Relaxed structures from a DFT study of these cases:
- N on O's site with added F near the interface of amorphous SiO2 on amorphous InGaZnO4 (model 2)
- N on O's site near the interface of amorphous SiO2 on amorphous InGaZnO4 (model 2)

They can include metastable forms and reference structures, such as a clean host or a free molecule. Learned potentials proposed many of the starting structures, and made any amorphous part.

A periodic cell (Ga20In20NO149Si35Zn20, net moment 1 μB), relaxed in r2SCAN:
245
Lattice="11 0 0 0 11 0 0 0 26.7144" pbc="T T T"
In 8.39 5.779 0.088
In 10.986 9.042 0.072
O 3.522 9.058 0.15
Zn 9.018 1.17 0.241
O 6.979 1.449 0.16
O 7.244 3.949 0.536
Zn 10.722 3.524 0.622
O 6.703 6.908 0.735
O 6.798 9.487 0.906
Zn 5.891 0.171 0.989
O 9.737 10.558 1.001
Ga 2.542 10.521 1.104
Zn 2.657 7.565 1.237
O 9.726 7.828 1.302
Zn 2.353 2.557 1.727
O 3.954 6.245 1.682
O 4.221 0.057 1.796
O 9.534 2.418 1.796
O 1.436 9.181 1.812
O 1.015 4.074 2.021
O 1.615 0.855 2.15
O 9.067 5.338 2.091
In 8.485 9.25 2.278
Zn 10.694 6.572 2.359
Zn 10.555 0.741 2.453
In 7.889 3.451 2.598
In 5.716 6.669 2.585
O 1.484 6.838 2.933
O 3.533 3.336 2.961
In 2.833 5.251 3.186
O 6.592 2.027 3.384
O 7.46 7.66 3.447
Ga 4.56 10.279 3.469
O 6.744 5.085 3.644
Ga 1.617 8.59 3.637
O 8.928 10.851 3.551
O 3.525 8.773 3.7
In 0.052 3.618 3.803
Ga 8.483 5.998 3.839
O 6.362 10.22 3.755
Zn 4.808 2.421 4.035
Zn 1.913 0.812 4.226
O 0.179 1.648 4.267
O 9.14 4.081 4.404
O 4.429 6.277 4.402
O 10.063 6.763 4.401
O 3.842 0.646 4.486
Ga 7.351 0.7 4.457
O 0.902 10.018 4.609
O 1.536 4.646 5.077
Zn 6.877 8.707 5.1
Zn 10.07 0.119 5.156
Ga 5.713 5.17 5.334
Ga 3.714 7.739 5.438
O 1.785 7.787 5.541
O 4.536 3.677 5.61
O 8.632 1.388 5.673
O 5.012 9.049 5.954
Ga 2.745 3.635 6.141
In 0.203 6.343 6.124
O 6.649 6.769 6.1
O 8.292 9.595 6.097
O 6.165 0.984 6.239
O 2.414 1.807 6.349
O 7.013 4.247 6.402
In 4.273 0.112 6.511
In 9.056 3.303 6.454
Ga 1.071 9.474 6.452
O 10.969 10.97 6.922
O 4.019 6.676 6.996
O 9.507 5.356 7.053
Zn 7.863 0.418 7.303
Zn 6.162 2.707 7.269
Ga 7.721 5.826 7.305
O 2.666 9.899 7.261
Ga 0.885 1.466 7.401
O 10.95 3.05 7.383
O 10.833 8.33 7.431
Zn 5.588 7.795 7.466
Ga 9.012 8.841 7.576
O 2.719 4.148 7.932
O 8.045 2.308 8.143
O 1.106 6.159 8.118
Ga 3.006 6.057 8.354
O 8.166 7.416 8.379
O 4.398 0.628 8.593
Zn 0.674 4.306 8.692
Zn 3.326 2.475 8.841
O 8.338 10.13 8.783
O 5.375 3.062 8.992
O 7.192 5.222 9.042
O 1.621 1.425 9.101
O 5.391 8.735 9.055
Ga 0.635 7.796 9.201
In 3.523 9.721 9.165
O 2.572 7.751 9.537
O 4.191 5.782 9.791
Ga 8.716 6.116 9.817
Ga 8.546 2.687 9.854
Ga 5.651 4.639 9.912
O 0.474 9.542 10.037
Zn 9.8 10.534 10.023
O 9.882 1.458 10.179
O 10.322 7.027 10.219
In 7.02 8.912 10.295
O 9.265 4.344 10.431
In 5.219 1.329 10.455
Ga 0.595 1.985 10.523
N 0.971 3.861 10.634
O 3.655 2.715 10.811
O 3.479 10.627 11.048
O 7.272 2.097 11.1
Ga 3.726 7.09 11.124
O 7.884 7.098 11.172
O 6.062 10.59 11.318
O 8.709 9.708 11.528
Ga 2.637 3.971 11.612
O 5.913 4.728 11.74
In 1.558 10.115 11.723
Zn 10.51 4.633 11.914
O 5.323 7.859 11.867
O 0.864 1.08 12.092
O 3.002 5.709 12.234
In 9.672 7.916 12.216
O 2.724 8.286 12.252
In 7.602 0.364 12.444
Zn 6.931 3.373 12.657
In 4.407 9.651 12.736
O 10.823 6.261 12.817
In 6.707 6.389 12.766
Zn 1.499 7.04 13.154
O 0.312 9.027 13.287
O 2.549 3.43 13.381
O 6.175 1.837 13.499
O 10.34 3.439 13.622
O 8.075 4.707 13.556
O 8.21 7.532 13.825
O 2.428 10.498 13.781
O 8.957 0.705 13.858
In 0.959 2.077 13.882
In 3.477 5.049 14.24
O 5.613 10.466 14.187
O 5.288 6.193 14.395
Si 1.135 9.84 14.467
Si 9.175 4.07 14.593
Si 5.615 0.98 14.763
O 0.16 0.051 14.984
O 2.188 6.489 15.062
Si 9.518 10.963 15.143
O 4.152 1.514 15.232
Si 8.188 8.075 15.348
O 8.984 9.465 15.329
O 8.31 3.003 15.458
O 4.043 8.221 15.6
O 1.649 2.469 15.722
Si 5.312 7.215 15.687
O 1.451 8.904 15.739
O 9.861 4.999 15.757
O 6.616 8.125 15.765
Si 2.536 7.753 16.036
O 6.593 1.133 16.062
Si 3.17 2.402 16.137
O 3.894 3.971 16.142
O 9.185 0.753 16.505
Si 7.985 1.83 16.511
O 8.866 7.214 16.517
O 5.115 6.206 16.942
Si 9.402 5.812 17.087
Si 4.663 4.732 17.418
O 2.561 7.505 17.618
O 3.175 1.951 17.674
O 5.921 3.872 17.867
O 8.243 5.038 17.909
O 7.971 2.392 18.024
O 10.56 6.149 18.168
O 0.755 0.778 18.403
Si 7.403 3.809 18.528
O 3.637 4.83 18.635
Si 2.023 1.768 18.787
Si 2.582 7.913 19.184
O 1.4 3.182 19.261
O 9.869 9.772 19.257
O 2.999 9.45 19.446
Si 10.861 0.046 19.559
Si 10.861 6.542 19.719
O 1.132 7.532 19.764
O 2.896 1.076 19.968
O 3.651 7.037 20.003
O 7.375 3.853 20.138
Si 3.806 5.445 20.136
O 9.938 1.135 20.351
O 9.695 7.423 20.44
O 0.141 5.148 20.518
Si 2.566 10.596 20.52
Si 9.296 8.988 20.607
O 0.969 10.495 20.621
Si 1.27 3.986 20.662
O 5.271 5.236 20.705
O 2.672 4.727 21.025
O 7.704 9.05 20.97
Si 6.496 4.445 21.369
Si 9.403 0.592 21.793
O 0.999 2.862 21.791
O 9.83 9.98 21.836
O 7.78 0.543 21.89
O 3.2 10.472 21.972
O 7.344 5.473 22.249
Si 7.248 10.019 22.224
O 5.86 3.253 22.252
O 5.657 9.884 22.32
O 10.044 1.521 22.943
Si 4.402 10.612 23.02
Si 0.467 2.268 23.188
O 4.867 1.111 23.383
O 9.619 4.991 23.403
O 8.81 7.408 23.367
Si 8.258 5.881 23.518
Si 5.302 2.639 23.619
O 7.849 9.741 23.713
O 1.385 1.221 24.037
O 3.948 3.374 24.188
O 0.475 3.488 24.232
O 0.937 6.016 24.283
Si 8.872 8.669 24.386
O 3.886 9.92 24.374
Si 10.776 4.902 24.503
O 6.456 2.823 24.755
O 3.215 7.357 24.81
O 10.31 9.173 24.842
O 7.549 5.635 24.919
Si 2.051 6.386 25.398
Si 3.999 8.667 25.377
O 5.583 8.335 25.453
Si 1.204 1.275 25.664
Si 3.46 3.534 25.721
O 8.16 8.184 25.791
O 2.748 4.969 25.919
O 10.229 4.916 26.051
O 10.784 1.842 26.202
O 2.38 2.371 26.259
O 1.531 10.814 26.266
Si 6.366 2.91 26.378
Si 6.739 8.258 26.549
O 1.295 7.16 26.598
O 4.76 3.188 26.672

A periodic cell (Ga20In20NO149Si35Zn20, charge +1), relaxed in r2SCAN:
245
Lattice="11 0 0 0 11 0 0 0 26.7144" pbc="T T T"
In 10.978 9.005 0.038
O 6.976 1.45 0.145
In 8.41 5.789 0.104
O 3.517 9.015 0.143
Zn 9.009 1.134 0.211
Zn 10.717 3.487 0.615
O 7.232 3.955 0.557
O 6.709 6.904 0.745
Zn 5.87 0.165 0.94
O 6.766 9.473 0.896
O 9.722 10.512 0.973
Ga 2.533 10.48 1.067
Zn 2.656 7.524 1.224
O 9.713 7.763 1.262
Zn 2.354 2.528 1.695
O 3.945 6.2 1.691
O 4.207 0.032 1.769
O 9.527 2.375 1.792
O 1.428 9.145 1.797
O 1.01 4.041 2.024
O 1.596 0.822 2.103
O 9.07 5.304 2.107
In 8.471 9.195 2.232
Zn 10.696 6.526 2.336
Zn 10.538 0.694 2.414
In 7.887 3.417 2.582
In 5.714 6.62 2.578
O 1.472 6.796 2.939
O 3.497 3.28 2.993
In 2.823 5.207 3.185
O 6.579 1.99 3.361
O 7.451 7.619 3.45
Ga 4.541 10.238 3.432
O 8.922 10.771 3.529
Ga 1.612 8.551 3.615
O 6.745 5.045 3.663
O 3.517 8.728 3.697
O 6.335 10.166 3.744
In 0.058 3.565 3.804
Ga 8.482 5.965 3.837
Zn 4.8 2.372 4.028
Zn 1.9 0.737 4.128
O 0.189 1.593 4.256
Ga 7.345 0.639 4.389
O 9.143 4.036 4.402
O 4.433 6.23 4.417
O 10.05 6.735 4.415
O 3.806 0.598 4.456
O 0.892 9.965 4.6
Zn 10.08 0.083 5.124
O 1.546 4.601 5.094
Zn 6.846 8.665 5.077
Ga 5.726 5.135 5.346
Ga 3.703 7.687 5.438
O 1.779 7.746 5.544
O 8.6 1.3 5.622
O 4.558 3.628 5.643
O 4.994 8.993 5.963
In 0.217 6.307 6.097
O 8.237 9.513 6.133
O 6.115 0.917 6.201
Ga 2.759 3.593 6.158
O 6.676 6.703 6.151
O 2.478 1.765 6.433
In 9.019 3.205 6.398
O 7.024 4.196 6.435
Ga 1.051 9.418 6.446
In 4.215 0.079 6.485
O 10.961 10.915 6.911
O 4.014 6.625 7.016
O 9.563 5.269 7.096
Zn 7.8 0.289 7.235
Zn 6.092 2.632 7.199
O 10.927 2.958 7.24
Ga 7.771 5.736 7.329
O 2.638 9.842 7.277
Ga 0.89 1.404 7.378
Zn 5.59 7.75 7.45
O 10.814 8.287 7.463
Ga 8.989 8.749 7.585
O 2.656 4.121 7.96
O 7.988 2.16 8.069
O 1.13 6.175 8.114
Ga 3.018 5.999 8.383
O 8.193 7.298 8.43
Zn 0.546 4.318 8.48
O 4.366 0.572 8.576
O 8.299 10.011 8.803
Zn 3.26 2.44 8.866
O 5.321 3.031 8.938
O 1.517 1.495 9.125
O 7.349 5.029 9.132
O 5.401 8.646 9.068
In 3.546 9.645 9.144
Ga 0.656 7.75 9.226
O 2.604 7.683 9.606
Ga 8.488 2.512 9.757
Ga 5.71 4.589 9.818
O 4.243 5.72 9.816
Ga 8.815 6.062 9.834
Zn 9.799 10.377 9.99
O 0.512 9.489 10.068
O 9.756 1.276 10.23
O 9.487 4.135 10.191
O 10.376 6.964 10.301
In 7.017 8.801 10.324
In 5.217 1.251 10.395
N 0.003 3.944 10.382
Ga 0.399 2.049 10.468
O 3.616 2.559 10.852
O 3.524 10.593 11.015
O 7.229 2.116 11.069
O 7.906 6.934 11.218
Ga 3.728 7.089 11.157
O 6.097 10.548 11.301
O 8.693 9.61 11.546
In 1.589 10.235 11.7
O 5.69 4.553 11.777
Ga 3.778 3.991 11.89
O 5.378 7.819 11.856
O 0.908 1.233 12.016
Zn 10.963 4.809 12.101
O 3.079 5.699 12.272
In 9.662 7.896 12.289
O 2.802 8.347 12.316
In 7.628 0.342 12.402
Zn 7.01 3.314 12.69
In 4.474 9.669 12.718
In 6.692 6.345 12.825
O 10.899 6.406 13.011
Zn 1.513 7.304 13.292
O 0.375 9.144 13.299
O 6.129 1.826 13.453
O 2.991 3.425 13.468
O 8.135 4.687 13.462
O 10.51 3.545 13.659
O 2.414 10.718 13.736
O 8.951 0.778 13.803
In 1.196 2.145 13.8
O 8.19 7.508 13.867
O 5.617 10.479 14.208
In 3.369 5.199 14.421
O 5.283 6.256 14.445
Si 1.168 10.008 14.469
Si 9.26 4.119 14.562
Si 5.616 1.006 14.764
O 0.158 0.184 14.96
Si 9.522 0.041 15.094
O 2.136 6.66 15.165
O 9.008 9.523 15.22
O 4.172 1.526 15.293
O 8.38 3.041 15.394
Si 8.216 8.133 15.364
O 4.085 8.303 15.641
O 1.71 2.639 15.659
O 9.841 5.097 15.735
Si 5.344 7.285 15.741
O 6.654 8.185 15.815
O 1.549 9.114 15.753
O 6.62 1.219 16.029
Si 2.57 7.926 16.116
Si 3.209 2.477 16.153
O 3.935 4.037 16.201
O 9.172 0.783 16.476
Si 8.015 1.903 16.482
O 8.938 7.326 16.544
O 5.122 6.28 16.991
Si 9.425 5.893 17.093
Si 4.685 4.804 17.481
O 3.13 1.998 17.674
O 2.58 7.657 17.683
O 5.94 3.938 17.912
O 8.246 5.132 17.901
O 8.017 2.49 17.981
O 10.594 6.182 18.173
O 0.734 0.83 18.419
Si 7.437 3.885 18.536
O 3.63 4.897 18.669
Si 1.997 1.822 18.805
O 1.379 3.24 19.269
Si 2.589 7.982 19.274
O 9.876 9.804 19.256
Si 10.842 0.094 19.576
O 3.009 9.51 19.553
Si 10.863 6.579 19.735
O 1.133 7.57 19.809
O 2.882 1.146 19.983
O 7.41 3.904 20.144
O 3.653 7.078 20.066
Si 3.795 5.482 20.184
O 9.89 1.167 20.352
O 9.676 7.454 20.424
O 0.124 5.188 20.541
Si 9.278 9.018 20.595
Si 2.549 10.684 20.579
Si 1.25 4.024 20.683
O 5.264 5.234 20.727
O 0.95 10.579 20.655
O 7.683 9.076 20.943
O 2.652 4.76 21.056
Si 6.5 4.449 21.381
Si 9.366 0.613 21.796
O 0.971 2.884 21.794
O 9.803 10.003 21.831
O 7.745 0.557 21.896
O 3.171 10.599 22.036
O 5.877 3.231 22.241
Si 7.215 10.027 22.206
O 7.32 5.478 22.282
O 5.621 9.89 22.294
O 10.017 1.534 22.947
Si 4.407 10.634 23.049
Si 0.446 2.269 23.186
O 9.596 4.974 23.422
O 8.807 7.404 23.367
O 4.934 1.099 23.462
Si 8.248 5.884 23.539
Si 5.331 2.645 23.627
O 7.814 9.731 23.694
O 1.369 1.212 24.019
O 3.961 3.368 24.177
O 0.463 3.473 24.248
O 0.916 6.001 24.277
Si 8.851 8.676 24.37
O 3.891 9.907 24.385
Si 10.761 4.885 24.512
O 6.48 2.877 24.76
O 3.196 7.338 24.788
O 10.291 9.185 24.821
O 7.551 5.656 24.95
Si 2.04 6.362 25.383
O 5.568 8.285 25.441
Si 3.99 8.636 25.363
Si 1.2 1.249 25.645
Si 3.459 3.516 25.706
O 8.148 8.207 25.787
O 2.739 4.948 25.908
O 10.23 4.897 26.068
O 10.783 1.808 26.204
O 2.38 2.346 26.244
O 1.528 10.781 26.234
Si 6.367 2.922 26.379
Si 6.723 8.241 26.536
O 1.289 7.134 26.591
O 4.754 3.174 26.668

A periodic cell (Ga20In20NO149Si35Zn20, charge +2, net moment 1 μB), relaxed in r2SCAN:
245
Lattice="11 0 0 0 11 0 0 0 26.7144" pbc="T T T"
In 8.358 5.738 0.046
In 0.018 9.03 0.087
Zn 9.008 1.189 0.222
O 6.973 1.438 0.171
O 3.53 9.06 0.162
O 7.226 3.93 0.543
Zn 10.721 3.522 0.599
O 6.702 6.888 0.751
Zn 5.856 0.135 0.911
O 6.784 9.464 0.909
Ga 2.548 10.517 1.111
O 9.734 10.588 1.062
Zn 2.671 7.56 1.229
O 9.752 7.873 1.347
Zn 2.336 2.544 1.693
O 3.938 6.213 1.686
O 4.224 0.059 1.809
O 9.544 2.409 1.805
O 1.453 9.179 1.828
O 1.01 4.07 2.013
O 9.067 5.343 2.071
O 1.604 0.846 2.19
Zn 10.698 6.553 2.34
In 8.436 9.202 2.286
Zn 10.548 0.72 2.486
In 7.88 3.431 2.57
In 5.702 6.63 2.579
O 1.474 6.832 2.945
O 3.453 3.281 3.026
In 2.801 5.227 3.164
O 6.596 2.019 3.41
O 7.443 7.625 3.459
Ga 4.581 10.242 3.458
O 8.991 10.816 3.528
O 6.744 5.055 3.636
Ga 1.637 8.581 3.639
O 3.552 8.734 3.711
In 0.046 3.582 3.778
Ga 8.482 5.976 3.815
O 6.395 10.183 3.77
Zn 4.787 2.369 4.005
O 0.103 1.586 4.217
Zn 1.907 0.823 4.307
O 9.131 4.043 4.38
O 4.415 6.211 4.416
O 10.053 6.721 4.418
O 3.866 0.589 4.509
Ga 7.301 0.685 4.482
O 0.904 9.994 4.633
O 1.515 4.629 5.072
Zn 6.898 8.641 5.13
Zn 10.025 10.949 5.207
Ga 5.723 5.128 5.316
Ga 3.726 7.676 5.45
O 1.808 7.767 5.547
O 4.583 3.591 5.635
O 8.63 1.283 5.677
O 5.044 8.977 5.965
O 8.403 9.527 6.023
Ga 2.748 3.606 6.104
In 0.251 6.329 6.09
O 6.633 6.723 6.123
O 6.181 0.932 6.231
O 2.278 1.802 6.21
In 8.986 3.233 6.369
O 7.031 4.22 6.396
Ga 1.105 9.449 6.471
In 4.329 10.998 6.506
O 10.977 10.94 6.929
O 3.971 6.64 7.041
O 9.531 5.296 7.081
Zn 6.061 2.7 7.183
Zn 7.843 0.397 7.342
Ga 7.721 5.795 7.32
O 2.695 9.885 7.273
Ga 0.849 1.479 7.391
O 10.809 2.985 7.396
O 10.882 8.293 7.439
Zn 5.549 7.718 7.511
Ga 9.063 8.819 7.566
O 2.824 4.065 7.878
O 7.916 2.291 8.131
O 1.052 6.05 8.169
O 8.209 7.388 8.344
Ga 2.949 5.914 8.362
O 4.421 0.657 8.565
Zn 10.84 4.546 8.562
O 8.356 10.109 8.744
Zn 3.337 2.438 8.81
O 5.422 3.08 8.992
O 5.407 8.774 9.032
O 1.661 1.431 9.05
O 7.141 5.272 9.06
Ga 0.656 7.801 9.234
In 3.513 9.714 9.188
O 2.567 7.73 9.536
Ga 8.567 2.689 9.809
Ga 8.698 6.172 9.829
O 4.095 5.695 9.851
O 9.935 1.481 10.044
Ga 5.645 4.676 9.959
O 0.504 9.575 10.006
Zn 9.809 10.544 10.015
O 9.463 4.375 10.083
O 10.322 7.056 10.237
In 6.996 8.907 10.334
In 5.307 1.277 10.437
Ga 0.639 2.008 10.46
O 3.837 2.754 10.736
N 1.043 3.794 10.974
O 3.503 10.649 11.046
O 7.33 2.128 11.091
Ga 3.695 7.102 11.142
O 7.876 7.11 11.19
O 6.095 10.588 11.332
O 8.714 9.734 11.504
Ga 2.828 4.01 11.61
In 1.561 10.136 11.719
O 5.918 4.74 11.77
O 5.312 7.877 11.84
O 0.882 1.112 12.043
Zn 10.642 4.711 11.982
O 3.029 5.737 12.294
In 9.657 7.974 12.266
O 2.711 8.31 12.257
In 7.603 0.361 12.502
Zn 6.956 3.388 12.691
In 6.704 6.412 12.807
In 4.388 9.656 12.78
O 10.796 6.358 12.87
Zn 1.494 7.083 13.217
O 2.734 3.366 13.341
O 0.319 9.104 13.277
O 6.176 1.847 13.479
O 8.13 4.744 13.499
O 10.389 3.488 13.63
O 9.029 0.747 13.82
In 1.009 2.11 13.837
O 8.172 7.607 13.833
O 2.453 10.54 13.765
O 5.654 10.49 14.167
In 3.492 5.056 14.297
O 5.304 6.225 14.421
Si 1.157 9.888 14.469
Si 9.203 4.115 14.585
Si 5.63 1.002 14.769
O 0.201 0.108 14.988
Si 9.555 0.019 15.136
O 2.197 6.508 15.078
O 4.168 1.515 15.248
O 8.989 9.53 15.31
O 8.302 3.046 15.407
Si 8.189 8.138 15.368
O 4.048 8.249 15.597
O 1.688 2.572 15.658
Si 5.323 7.249 15.719
O 1.466 8.927 15.716
O 9.86 5.04 15.758
O 6.623 8.166 15.807
O 6.627 1.165 16.044
Si 3.187 2.423 16.141
Si 2.545 7.78 16.053
O 3.926 3.981 16.159
O 9.219 0.825 16.481
Si 8.008 1.888 16.495
O 8.905 7.271 16.503
O 5.104 6.235 16.962
Si 9.407 5.861 17.092
Si 4.671 4.758 17.446
O 2.559 7.541 17.629
O 3.127 1.945 17.662
O 5.929 3.897 17.884
O 8.225 5.105 17.896
O 8.006 2.458 18
O 10.56 6.174 18.178
O 0.725 0.792 18.421
Si 7.418 3.859 18.529
O 3.627 4.841 18.645
Si 1.997 1.777 18.801
Si 2.577 7.932 19.206
O 1.387 3.196 19.269
O 9.851 9.781 19.281
O 2.99 9.467 19.469
Si 10.839 0.059 19.582
Si 10.857 6.557 19.735
O 1.128 7.545 19.78
O 2.881 1.091 19.976
O 3.647 7.048 20.012
O 7.394 3.886 20.138
Si 3.796 5.457 20.148
O 9.911 1.14 20.379
O 0.131 5.16 20.53
O 9.688 7.429 20.463
Si 2.549 10.614 20.537
Si 9.285 8.991 20.629
O 0.951 10.516 20.642
Si 1.26 4 20.67
O 5.264 5.241 20.706
O 2.663 4.737 21.038
O 7.693 9.046 20.996
Si 6.503 4.471 21.364
Si 9.387 0.592 21.821
O 0.989 2.875 21.804
O 7.765 0.539 21.939
O 9.815 9.979 21.868
O 3.177 10.493 21.994
O 7.348 5.518 22.23
Si 7.229 10.012 22.244
O 5.883 3.28 22.265
O 5.637 9.881 22.336
O 10.038 1.52 22.971
Si 4.39 10.625 23.024
Si 0.462 2.268 23.191
O 4.863 1.123 23.384
O 9.603 4.964 23.409
O 8.869 7.399 23.411
Si 8.261 5.885 23.506
Si 5.302 2.648 23.609
O 7.811 9.71 23.743
O 1.383 1.216 24.046
O 3.947 3.38 24.195
O 0.478 3.479 24.257
O 0.917 6.02 24.296
Si 8.861 8.672 24.408
O 3.888 9.94 24.397
Si 10.767 4.891 24.498
O 6.447 2.816 24.764
O 3.195 7.365 24.824
O 7.517 5.632 24.894
O 10.27 9.245 24.904
Si 2.038 6.382 25.401
Si 3.994 8.671 25.374
O 5.573 8.314 25.461
Si 1.194 1.268 25.662
Si 3.45 3.533 25.719
O 8.165 8.152 25.818
O 2.734 4.966 25.932
O 10.216 4.913 26.053
O 10.773 1.827 26.216
O 2.366 2.366 26.277
O 1.514 10.812 26.295
Si 6.345 2.895 26.376
Si 6.73 8.228 26.547
O 1.287 7.155 26.616
O 4.742 3.174 26.688

A periodic cell (Ga20In20NO149Si35Zn20, charge +3), relaxed in r2SCAN:
245
Lattice="11 0 0 0 11 0 0 0 26.7144" pbc="T T T"
In 8.349 5.733 0.022
In 0.026 9.072 0.086
Zn 9.023 1.206 0.23
O 6.995 1.452 0.189
O 3.543 9.05 0.188
O 7.239 3.939 0.543
Zn 10.736 3.55 0.599
O 6.706 6.892 0.744
Zn 5.885 0.14 0.921
O 6.832 9.48 0.908
Ga 2.58 10.537 1.121
O 9.764 10.622 1.095
Zn 2.656 7.592 1.255
O 9.774 7.944 1.385
Zn 2.352 2.563 1.686
O 3.934 6.247 1.679
O 4.252 0.07 1.813
O 9.558 2.447 1.816
O 1.464 9.212 1.839
O 1.034 4.082 2.015
O 9.089 5.383 2.055
O 1.651 0.862 2.225
Zn 10.702 6.591 2.337
In 8.448 9.261 2.331
Zn 10.559 0.769 2.499
In 7.88 3.455 2.584
In 5.714 6.655 2.572
O 1.5 6.874 2.898
O 3.493 3.303 2.99
In 2.814 5.243 3.173
O 6.602 2.052 3.441
O 7.459 7.654 3.456
Ga 4.601 10.274 3.476
O 6.752 5.085 3.624
O 8.988 10.889 3.571
Ga 1.629 8.619 3.661
O 3.546 8.778 3.705
In 0.041 3.627 3.779
Ga 8.496 6 3.816
O 6.417 10.221 3.77
Zn 4.795 2.404 4.035
O 0.133 1.628 4.22
Zn 1.93 0.871 4.34
O 9.13 4.072 4.381
O 4.428 6.252 4.386
O 10.094 6.742 4.372
O 3.883 0.62 4.529
Ga 7.325 0.727 4.515
O 0.888 10.039 4.642
O 1.53 4.667 5.042
Zn 6.914 8.672 5.125
Zn 10.03 10.986 5.217
Ga 5.721 5.162 5.315
Ga 3.731 7.719 5.426
O 1.799 7.795 5.521
O 4.543 3.653 5.625
O 8.672 1.343 5.721
O 5.052 9.021 5.946
O 8.42 9.55 6.018
Ga 2.73 3.656 6.113
In 0.207 6.35 6.123
O 6.641 6.764 6.094
O 2.29 1.839 6.207
O 6.219 0.972 6.251
In 9.05 3.326 6.44
O 7.019 4.243 6.378
In 4.361 0.026 6.534
Ga 1.101 9.466 6.477
O 10.975 10.977 6.924
O 9.498 5.371 7.004
O 4.011 6.659 6.984
Zn 6.128 2.736 7.245
Ga 7.724 5.836 7.296
O 2.695 9.906 7.261
Zn 7.887 0.459 7.385
Ga 0.856 1.504 7.389
O 10.913 3.074 7.398
O 10.862 8.332 7.434
Zn 5.576 7.756 7.489
Ga 9.037 8.836 7.578
O 2.714 4.122 7.91
O 7.974 2.347 8.144
O 1.1 6.143 8.109
Ga 2.994 6.056 8.352
O 8.181 7.412 8.369
O 4.407 0.652 8.584
Zn 0.654 4.315 8.731
O 8.344 10.133 8.746
Zn 3.352 2.479 8.829
O 5.354 3.082 8.975
O 7.159 5.243 9.018
O 5.396 8.782 9.018
O 1.655 1.449 9.056
Ga 0.64 7.799 9.216
In 3.511 9.723 9.188
O 2.564 7.752 9.519
O 4.174 5.782 9.786
Ga 8.693 6.109 9.829
Ga 8.53 2.681 9.873
Ga 5.644 4.661 9.929
O 0.463 9.553 10.024
Zn 9.771 10.538 10.05
O 9.904 1.466 10.055
O 10.309 7.03 10.217
In 6.967 8.882 10.343
O 9.23 4.345 10.408
In 5.215 1.291 10.504
Ga 0.603 1.989 10.493
N 0.957 3.856 10.65
O 3.719 2.772 10.761
O 7.256 2.061 11.092
Ga 3.72 7.068 11.144
O 3.471 10.642 11.055
O 7.871 7.091 11.176
O 6.038 10.559 11.335
O 8.677 9.711 11.516
Ga 2.614 3.973 11.597
O 5.926 4.721 11.735
In 1.543 10.107 11.724
Zn 10.524 4.583 11.893
O 5.32 7.856 11.854
O 0.844 1.071 12.054
O 2.985 5.695 12.245
In 9.648 7.941 12.229
O 2.715 8.277 12.235
In 7.531 0.32 12.529
Zn 6.946 3.361 12.661
O 10.85 6.271 12.712
In 6.715 6.367 12.793
In 4.38 9.631 12.782
Zn 1.503 7.048 13.198
O 2.607 3.363 13.338
O 0.319 9.001 13.282
O 6.129 1.855 13.486
O 8.1 4.695 13.522
O 10.374 3.463 13.611
O 8.986 0.721 13.816
O 8.237 7.502 13.823
O 2.427 10.484 13.762
In 0.957 2.053 13.861
O 5.657 10.488 14.154
In 3.472 5.01 14.257
O 5.276 6.174 14.377
Si 1.135 9.83 14.469
Si 9.193 4.08 14.589
Si 5.604 0.998 14.773
O 0.166 0.056 14.953
O 2.181 6.482 15.047
Si 9.518 10.972 15.119
O 4.13 1.478 15.247
Si 8.193 8.076 15.344
O 8.972 9.475 15.262
O 8.34 2.997 15.433
O 4.037 8.21 15.559
O 1.657 2.523 15.674
O 9.856 5.038 15.734
Si 5.307 7.202 15.673
O 6.611 8.115 15.716
O 1.448 8.891 15.729
O 6.601 1.16 16.045
Si 2.538 7.745 16.039
Si 3.164 2.396 16.147
O 3.9 3.952 16.142
O 9.185 0.747 16.482
Si 8 1.84 16.507
O 8.875 7.243 16.523
O 5.104 6.199 16.924
Si 9.399 5.83 17.089
Si 4.667 4.726 17.424
O 2.573 7.509 17.614
O 3.115 1.928 17.67
O 5.926 3.861 17.853
O 8.229 5.047 17.88
O 7.995 2.403 18.012
O 10.549 6.149 18.175
O 0.714 0.778 18.428
Si 7.408 3.814 18.517
O 3.636 4.822 18.633
Si 1.986 1.76 18.812
Si 2.575 7.914 19.19
O 1.379 3.182 19.275
O 9.834 9.775 19.292
O 2.984 9.451 19.459
Si 10.831 0.045 19.59
Si 10.852 6.545 19.728
O 1.12 7.538 19.754
O 2.869 1.072 19.985
O 3.64 7.032 20.002
O 7.377 3.852 20.125
Si 3.799 5.442 20.136
O 9.915 1.129 20.398
O 0.134 5.156 20.534
O 9.686 7.418 20.464
Si 2.546 10.588 20.538
Si 9.28 8.978 20.638
O 0.946 10.491 20.645
Si 1.262 3.994 20.671
O 5.267 5.235 20.7
O 2.67 4.722 21.029
O 7.691 9.036 21.022
Si 6.503 4.458 21.349
Si 9.395 0.582 21.84
O 0.991 2.876 21.814
O 9.817 9.964 21.882
O 7.773 0.531 21.969
O 3.175 10.465 21.997
O 7.374 5.506 22.195
O 5.888 3.284 22.275
Si 7.228 10.007 22.265
O 5.639 9.882 22.37
O 10.052 1.507 22.991
Si 4.378 10.626 23.035
Si 0.47 2.267 23.2
O 4.834 1.133 23.384
O 9.621 4.963 23.403
O 8.878 7.392 23.404
Si 8.274 5.875 23.471
Si 5.298 2.651 23.613
O 7.815 9.695 23.765
O 1.397 1.222 24.061
O 3.954 3.399 24.207
O 0.485 3.478 24.27
O 0.931 6.026 24.306
Si 8.876 8.659 24.409
O 3.879 9.949 24.42
Si 10.783 4.897 24.497
O 6.446 2.803 24.771
O 3.219 7.364 24.849
O 7.516 5.616 24.858
O 10.285 9.238 24.899
Si 2.047 6.392 25.416
Si 4.01 8.676 25.386
O 5.596 8.35 25.475
Si 1.211 1.284 25.674
Si 3.464 3.55 25.731
O 8.192 8.113 25.821
O 10.216 4.928 26.049
O 2.734 4.975 25.956
O 10.793 1.84 26.241
O 2.382 2.378 26.294
O 1.532 10.83 26.318
Si 6.353 2.899 26.381
O 1.291 7.181 26.622
Si 6.759 8.241 26.554
O 4.754 3.189 26.701
